Relaxed point defects in Na2HgTe (Fm-3m)

Each is one defect in a periodic cell, named by the atoms that it adds and removes. Nearby atoms may have rearranged, and its site needn't be the most stable one. Unless it was free, the lattice is the bulk crystal's, which may come from another functional.

One Te vacancy (Hg16Na32Te15), relaxed in r2SCAN+rVV10:
63
Lattice="-7.5347 7.5347 -7.5347 7.5347 7.5347 -7.5347 7.5347 -7.5347 -7.5347" pbc="T T T"
Na 5.666 5.666 -16.955
Te 3.765 3.765 -15.069
Hg 7.535 3.767 -15.069
Hg 3.767 7.535 -15.069
Na 1.907 1.907 -13.163
Na 5.649 1.869 -13.2
Na 9.42 1.869 -13.2
Na 1.869 5.649 -13.2
Na 5.666 5.666 -13.184
Na 1.869 9.42 -13.2
Hg 0 0 -11.5
Te 3.765 0 -11.304
Hg 7.535 0 -11.302
Te 11.304 0 -11.304
Te 0 3.765 -11.304
Hg 3.767 3.767 -11.302
Te 7.535 3.77 -11.3
Hg 0 7.535 -11.302
Te 3.77 7.535 -11.3
Te 0 11.304 -11.304
Na 1.869 -1.869 -9.42
Na 5.666 -1.885 -9.404
Na 9.404 -1.885 -9.404
Na -1.869 1.869 -9.42
Na 1.869 1.869 -9.42
Na 5.666 1.885 -9.404
Na 9.404 1.885 -9.404
Na 5.628 5.628 -9.441
Na -1.885 5.666 -9.404
Na 1.885 5.666 -9.404
Na -1.885 9.404 -9.404
Na 1.885 9.404 -9.404
Hg 7.535 -3.965 -7.535
Te 3.77 -3.77 -7.535
Te 0 0 -7.535
Hg 3.767 0 -7.535
Te 7.535 0 -7.535
Te -3.77 3.77 -7.535
Hg 0 3.767 -7.535
Te 3.77 3.77 -7.535
Hg 7.535 3.965 -7.535
Hg -3.965 7.535 -7.535
Te 0 7.535 -7.535
Hg 3.965 7.535 -7.535
Na 5.666 -1.885 -5.666
Na 5.666 1.885 -5.666
Na -1.885 5.666 -5.666
Na 1.885 5.666 -5.666
Na 5.628 -5.628 -5.628
Na 1.869 -1.869 -5.649
Na -1.869 1.869 -5.649
Na 1.869 1.869 -5.649
Na -5.628 5.628 -5.628
Na 5.628 5.628 -5.628
Hg 3.767 -3.767 -3.767
Te 3.765 0 -3.765
Hg -3.767 3.767 -3.767
Te 0 3.765 -3.765
Hg 3.767 3.767 -3.767
Hg 0 0 -3.569
Na 1.907 -1.907 -1.907
Na -1.907 1.907 -1.907
Na 1.907 1.907 -1.907
